Relaxed structures: Pm-3m CoAl(110) on Ia-3 La2O3(110)

8 cells of CoAl(110) on 1 of La2O3(110), with [1-1-1] along [1-1-1]; the film is strained by +0.6% and +0.6% in the plane and −0.1% along its normal. The learned potential PET-MAD placed the film on the substrate, for up to three pairs of terminations. DFT then relaxed up to 6 Å on each side of the interface, with the rest of the substrate held and the rest of the film rigid, and the same atoms of each slab alone.

The interface (48 Al, 48 Co, 40 La and 60 O atoms), relaxed in r2SCAN+rVV10:
196
Lattice="9.8162 0 0 -3.2721 9.2548 0 0 0 44.8" pbc="T T F"
O 0.89 4.561 7.221
La 4.711 0.272 7.277
O 4.1 2.507 7.289
O 7.115 6.402 7.421
La 1.665 2.4 7.508
La 4.948 6.988 7.482
O 2.652 7.501 7.5
La -1.365 4.477 7.667
O 2.568 0.045 7.832
O -0.659 2.122 7.758
La 1.816 5.771 8.997
O 4.325 5.663 9.204
O 5.628 8.332 9.164
O 5.627 0.937 9.25
La -1.796 7.83 9.287
La 4.753 3.272 9.384
O 2.262 3.368 9.529
O 7.13 3.611 9.479
O -0.551 5.779 9.481
La 8.031 1.32 9.595
O 2.236 6.903 11.144
O -0.788 9.168 11.079
La 4.723 7.082 11.176
O -0.532 2.456 11.302
La 4.898 0.006 11.382
La -1.616 4.638 11.382
O 7.094 6.813 11.432
La 1.826 2.185 11.592
O 4.312 2.358 11.591
O 7.343 0.053 11.674
La -1.45 7.966 13.133
O 7.095 3.458 13.204
O 4.314 5.945 13.219
O -0.551 5.642 13.293
La 8.367 1.421 13.361
O 2.231 3.675 13.429
La 1.822 6.048 13.361
O 0.895 0.901 13.519
O 0.895 8.362 13.504
La 4.722 3.602 13.59
La 7.994 4.759 15.137
O 4.167 9.246 15.065
O -2.488 7.166 15.154
O 4.056 2.019 15.276
La 1.636 2.314 15.365
La 4.908 6.941 15.365
O -0.784 2.609 15.455
O 2.488 6.716 15.576
La 1.822 9.123 15.593
O 5.649 4.636 15.665
La 8.367 1.025 17.14
O 2.377 3.726 17.211
O -0.895 5.52 17.226
O 1.041 0.953 17.301
La 4.722 3.207 17.369
La -1.823 7.834 17.369
O 0.551 8.241 17.437
O 5.993 1.169 17.526
O 5.503 7.937 17.512
La 1.45 5.916 17.597
La 1.45 2.446 19.144
O 5.76 4.558 19.072
O 8.775 2.271 19.162
O 2.721 7.071 19.283
La 4.908 0 19.373
La -1.636 4.627 19.373
O 3.823 2.184 19.462
La 5.095 6.809 19.601
O -2.231 6.984 19.583
O 0.784 4.697 19.673
La 5.106 3.329 21.142
O 1.042 1.309 21.204
O 0.562 8.091 21.227
O 5.989 1 21.312
La 8.366 1.4 21.341
La 1.827 6.054 21.375
O 7.443 3.72 21.513
O 5.494 8.277 21.478
O 4.17 5.51 21.553
La -1.828 8.23 21.568
O 4.068 2.515 23.139
O 0.87 4.643 23.082
La 4.734 0.122 23.177
O 7.324 6.627 23.254
La 1.647 2.331 23.381
La 4.902 6.857 23.449
O 2.53 7.266 23.434
O -0.73 2.088 23.51
O 2.392 0.035 23.604
La -1.467 4.454 23.654
La 1.763 5.686 25.125
La -1.768 7.871 25.221
La 7.93 1.067 25.272
La 4.716 3.206 25.336
O 5.601 0.897 25.393
O 7.153 3.442 25.436
O 4.198 5.572 25.391
O 5.712 8.175 25.375
O 2.249 3.356 25.477
O -0.654 5.814 25.486
Al 5.574 0.885 27.326
Al 2.251 3.306 27.346
Al 7.265 3.433 27.322
Al 4.13 5.687 27.291
Al 5.612 8.044 27.316
Al -0.769 5.66 27.357
Al 0.715 1.02 27.693
Al 0.727 7.972 27.708
Co 3.146 0.998 27.823
Co 8.092 1.118 27.832
Co -0.149 3.306 27.828
Co 4.779 3.283 27.818
Co 6.535 5.749 27.816
Co 3.178 7.896 27.832
Co 1.678 5.728 27.868
Co -1.715 7.99 27.869
Co 6.451 2.192 29.59
Co 3.197 4.502 29.591
Al 5.657 4.523 29.649
Co 8.107 4.514 29.617
Co 4.834 6.828 29.624
Co 1.558 2.207 29.686
Al 3.986 2.17 29.699
Al 8.921 2.203 29.732
Al 0.736 4.502 29.66
Co -0.088 6.804 29.698
Al 7.281 6.822 29.722
Al -0.898 9.144 29.742
Co 1.559 9.149 29.697
Al 3.998 9.128 29.668
Co 6.441 9.122 29.697
Al 2.385 6.843 29.755
Al 5.653 1.055 31.637
Al 2.383 3.365 31.634
Al 7.276 3.35 31.615
Al -0.907 5.65 31.644
Al 4.012 5.659 31.618
Al 5.635 7.967 31.645
Al 0.734 1.038 31.653
Co 3.193 1.044 31.689
Co 8.093 1.034 31.671
Co -0.077 3.356 31.675
Co 4.831 3.357 31.654
Co 1.552 5.659 31.673
Co 6.457 5.655 31.668
Co -1.722 7.973 31.689
Al 0.735 7.979 31.657
Co 3.194 7.987 31.683
Co 1.555 2.194 33.644
Co 6.463 2.194 33.644
Co 3.191 4.508 33.644
Co 8.099 4.508 33.644
Co -0.081 6.821 33.644
Co 4.827 6.821 33.644
Co 1.555 9.135 33.644
Co 6.463 9.135 33.644
Al 4.008 2.194 33.652
Al 8.916 2.194 33.652
Al 0.736 4.508 33.652
Al 5.644 4.508 33.652
Al 2.372 6.822 33.652
Al 7.28 6.822 33.652
Al -0.9 9.135 33.652
Al 4.008 9.135 33.652
Al 0.735 1.038 35.64
Co 3.189 1.037 35.598
Al 5.643 1.038 35.64
Co 8.097 1.037 35.598
Co -0.083 3.351 35.598
Al 2.371 3.351 35.64
Co 4.825 3.351 35.598
Al 7.279 3.351 35.64
Al -0.901 5.665 35.64
Co 1.553 5.664 35.598
Al 4.007 5.665 35.64
Co 6.461 5.664 35.598
Co -1.719 7.978 35.598
Al 0.735 7.979 35.64
Co 3.189 7.978 35.598
Al 5.643 7.979 35.64
Co 1.555 2.193 37.528
Co 6.463 2.193 37.528
Co 3.191 4.507 37.528
Co 8.099 4.507 37.528
Co -0.082 6.821 37.528
Co 4.827 6.821 37.528
Co 1.555 9.134 37.528
Co 6.463 9.134 37.528
Al 4.007 2.196 37.679
Al 8.915 2.196 37.679
Al 0.735 4.51 37.679
Al 5.643 4.51 37.679
Al 2.371 6.823 37.679
Al 7.279 6.823 37.679
Al -0.901 9.137 37.679
Al 4.007 9.137 37.679

The strained slab of Pm-3m CoAl(110) alone (48 Al and 48 Co atoms), relaxed in r2SCAN+rVV10:
96
Lattice="9.8162 0 0 -3.2721 9.2548 0 0 0 24" pbc="T T F"
Al 0.734 1.03 6.941
Al 5.642 1.03 6.941
Al 2.37 3.344 6.94
Al 7.278 3.344 6.941
Al -0.902 5.657 6.941
Al 4.006 5.657 6.941
Al 0.734 7.971 6.941
Al 5.642 7.971 6.941
Co 3.188 1.03 7.11
Co 8.096 1.03 7.11
Co -0.084 3.344 7.11
Co 4.824 3.344 7.11
Co 1.552 5.657 7.11
Co 6.46 5.657 7.11
Co -1.72 7.971 7.11
Co 3.188 7.971 7.11
Co 1.552 2.187 9.039
Al 4.006 2.187 9.008
Co 6.46 2.187 9.039
Al 8.914 2.187 9.008
Al 0.734 4.5 9.008
Co 3.188 4.5 9.039
Al 5.642 4.5 9.008
Co 8.096 4.5 9.039
Co -0.084 6.814 9.039
Al 2.37 6.814 9.008
Co 4.824 6.814 9.039
Al 7.278 6.814 9.008
Al -0.902 9.128 9.008
Co 1.552 9.128 9.039
Al 4.006 9.128 9.008
Co 6.46 9.128 9.039
Al 0.734 1.03 11.001
Co 3.188 1.029 11.01
Al 5.642 1.03 11.001
Co 8.096 1.029 11.01
Co -0.084 3.343 11.01
Al 2.37 3.343 11.001
Co 4.824 3.343 11.01
Al 7.278 3.343 11.001
Al -0.902 5.657 11.001
Co 1.552 5.657 11.01
Al 4.006 5.657 11.001
Co 6.46 5.657 11.01
Co -1.72 7.971 11.01
Al 0.734 7.971 11.001
Co 3.188 7.971 11.01
Al 5.642 7.971 11.001
Co 1.552 2.186 12.988
Al 4.005 2.186 12.996
Co 6.46 2.186 12.988
Al 8.914 2.186 12.996
Al 0.733 4.5 12.996
Co 3.188 4.5 12.988
Al 5.641 4.5 12.996
Co 8.096 4.5 12.988
Co -0.084 6.813 12.988
Al 2.369 6.813 12.996
Co 4.824 6.813 12.988
Al 7.277 6.813 12.996
Al -0.903 9.127 12.996
Co 1.552 9.127 12.988
Al 4.005 9.127 12.996
Co 6.46 9.127 12.988
Co 3.187 1.029 14.942
Co 8.095 1.029 14.942
Co -0.085 3.342 14.942
Co 4.823 3.342 14.942
Co 1.551 5.656 14.942
Co 6.459 5.656 14.942
Co -1.721 7.97 14.942
Co 3.187 7.97 14.942
Al 0.733 1.029 14.984
Al 5.641 1.029 14.984
Al 2.369 3.343 14.984
Al 7.277 3.343 14.984
Al -0.903 5.657 14.984
Al 4.005 5.657 14.984
Al 0.733 7.971 14.984
Al 5.641 7.971 14.984
Co 1.552 2.185 16.872
Co 6.46 2.185 16.872
Co 3.188 4.499 16.872
Co 8.096 4.499 16.872
Co -0.084 6.813 16.872
Co 4.824 6.813 16.872
Co 1.552 9.126 16.872
Co 6.46 9.126 16.872
Al 4.005 2.188 17.023
Al 8.913 2.188 17.023
Al 0.733 4.502 17.023
Al 5.641 4.502 17.023
Al 2.369 6.815 17.023
Al 7.277 6.815 17.023
Al -0.903 9.129 17.023
Al 4.005 9.129 17.023

The interface (48 Al, 48 Co, 40 La and 60 O atoms), relaxed in r2SCAN+rVV10:
196
Lattice="9.8162 0 0 -3.2721 9.2548 0 0 0 44.8" pbc="T T F"
La 1.867 5.608 7.204
O 5.573 0.933 7.255
O 5.866 8.563 7.3
La 4.71 3.201 7.444
O 4.21 5.542 7.387
La -1.835 7.83 7.411
O -0.43 5.976 7.495
La 7.859 1.274 7.606
O 2.182 3.456 7.607
O 6.941 3.511 7.702
O -0.828 9.176 8.92
La 4.751 7.072 9.002
O 2.235 6.875 9.084
O -0.577 2.401 9.229
La -1.573 4.601 9.225
O 7.155 6.83 9.325
La 1.604 9.248 9.276
La 1.767 2.192 9.537
O 7.274 0.117 9.572
O 4.268 2.349 9.557
O 7.106 3.474 11.148
O 4.337 5.976 11.137
La -1.453 7.955 11.116
La 8.341 1.429 11.313
O -0.543 5.659 11.258
La 1.822 6.041 11.314
O 2.224 3.686 11.386
O 0.866 8.359 11.45
O 0.886 0.883 11.465
La 4.739 3.617 11.523
O 4.167 9.246 12.995
La 7.994 4.759 13.066
O -2.488 7.166 13.084
O 4.056 2.019 13.205
La 1.636 2.314 13.295
La 4.908 6.941 13.295
O -0.784 2.609 13.384
O 2.488 6.716 13.505
La 1.822 9.123 13.523
O 5.649 4.636 13.595
La 8.367 1.025 15.07
O 2.377 3.726 15.141
O 1.041 0.953 15.231
O -0.895 5.52 15.156
La 4.722 3.207 15.299
La -1.823 7.834 15.299
O 5.503 7.937 15.441
O 0.551 8.241 15.366
O 5.993 1.169 15.456
La 1.45 5.916 15.527
O 5.76 4.558 17.002
O 8.775 2.271 17.092
La 1.45 2.446 17.074
O 2.721 7.071 17.213
La 4.908 0 17.302
La -1.636 4.627 17.302
O 3.823 2.184 17.392
La 5.095 6.809 17.531
O -2.231 6.984 17.513
O 0.784 4.697 17.602
La 5.095 3.339 19.078
O 0.551 8.085 19.149
O 5.993 1.014 19.238
O 1.041 1.318 19.163
La 8.367 1.421 19.306
La 1.822 6.048 19.306
O 7.439 3.735 19.449
O 5.503 8.302 19.374
O 4.167 5.529 19.463
La -1.823 8.23 19.534
O 0.907 4.632 21
La 4.712 0.142 21.081
O 4.08 2.552 21.116
O 7.323 6.627 21.197
La 1.652 2.321 21.271
La 4.911 6.943 21.297
O 2.488 7.252 21.422
O 2.365 0.008 21.534
O 9.05 2.085 21.542
La -1.43 4.489 21.501
La 1.853 5.689 23.123
O 5.671 0.93 23.156
O 4.325 5.569 23.2
O 5.645 8.345 23.168
La -1.822 7.846 23.3
La 4.734 3.224 23.355
O 2.237 3.38 23.386
O 7.125 3.618 23.382
O -0.516 5.813 23.425
La 7.972 1.264 23.602
O 2.533 0.119 24.593
La 4.779 7.045 25.061
La -1.569 4.667 25.179
La 1.538 9.192 25.198
La 1.742 2.125 25.272
O 2.312 6.852 25.256
O -0.676 2.392 25.398
O 7.152 6.762 25.406
O 4.202 2.308 25.532
O 4.003 9.249 25.531
Al 2.299 6.744 27.145
Al 8.99 2.263 27.296
Al 7.26 6.893 27.284
Al 4.125 2.279 27.389
Al 4.036 9.197 27.376
Al 0.79 4.535 27.718
Al 5.688 4.582 27.702
Al -0.876 9.125 27.713
Co 6.552 2.277 27.832
Co 3.228 4.567 27.826
Co -0.085 6.823 27.837
Co 6.503 9.19 27.829
Co 1.633 2.212 27.877
Co 8.138 4.568 27.866
Co 4.767 6.828 27.851
Co 1.556 9.105 27.857
Co 8.132 1.077 29.627
Co 3.206 8.002 29.623
Al 0.763 1.053 29.727
Co 3.239 1.083 29.698
Al 5.689 1.075 29.681
Co -0.056 3.359 29.7
Al 2.419 3.401 29.728
Co 4.853 3.368 29.697
Al 7.312 3.386 29.729
Al -0.855 5.699 29.743
Co 1.599 5.711 29.713
Al 4.034 5.682 29.737
Co 6.508 5.724 29.711
Co -1.711 7.984 29.714
Al 0.745 7.985 29.731
Al 5.663 8.018 29.683
Al 4.035 9.165 31.631
Co 1.585 2.224 31.696
Al 4.041 2.224 31.676
Co 6.491 2.221 31.691
Al 8.94 2.212 31.663
Al 0.769 4.535 31.668
Co 3.224 4.541 31.708
Al 5.678 4.54 31.667
Co 8.131 4.535 31.703
Co -0.049 6.852 31.71
Al 2.413 6.869 31.666
Co 4.86 6.858 31.693
Al 7.309 6.853 31.686
Al -0.87 9.168 31.665
Co 1.585 9.172 31.686
Co 6.486 9.16 31.692
Al 0.767 1.068 33.677
Co 3.222 1.068 33.669
Al 5.675 1.068 33.677
Co 8.13 1.068 33.669
Co -0.05 3.382 33.669
Al 2.403 3.382 33.677
Co 4.858 3.382 33.669
Al 7.311 3.382 33.677
Al -0.869 5.695 33.677
Co 1.586 5.695 33.669
Al 4.039 5.695 33.677
Co 6.494 5.695 33.669
Co -1.686 8.009 33.669
Al 0.767 8.009 33.677
Co 3.222 8.009 33.669
Al 5.675 8.009 33.677
Co 1.584 2.224 35.622
Co 6.492 2.224 35.622
Co 3.22 4.538 35.622
Co 8.128 4.538 35.622
Co -0.052 6.852 35.622
Co 4.856 6.852 35.622
Co 1.584 9.165 35.622
Co 6.492 9.165 35.622
Al 4.038 2.225 35.665
Al 8.947 2.225 35.665
Al 0.766 4.539 35.665
Al 5.674 4.539 35.665
Al 2.402 6.853 35.665
Al 7.31 6.853 35.665
Al -0.87 9.166 35.665
Al 4.038 9.166 35.665
Co 3.222 1.067 37.552
Co 8.13 1.067 37.552
Co -0.05 3.381 37.552
Co 4.858 3.381 37.552
Co 1.586 5.695 37.552
Co 6.494 5.695 37.552
Co -1.686 8.008 37.552
Co 3.222 8.008 37.552
Al 0.766 1.07 37.703
Al 5.674 1.07 37.703
Al 2.402 3.384 37.703
Al 7.311 3.384 37.703
Al -0.87 5.697 37.703
Al 4.038 5.697 37.703
Al 0.766 8.011 37.703
Al 5.674 8.011 37.703
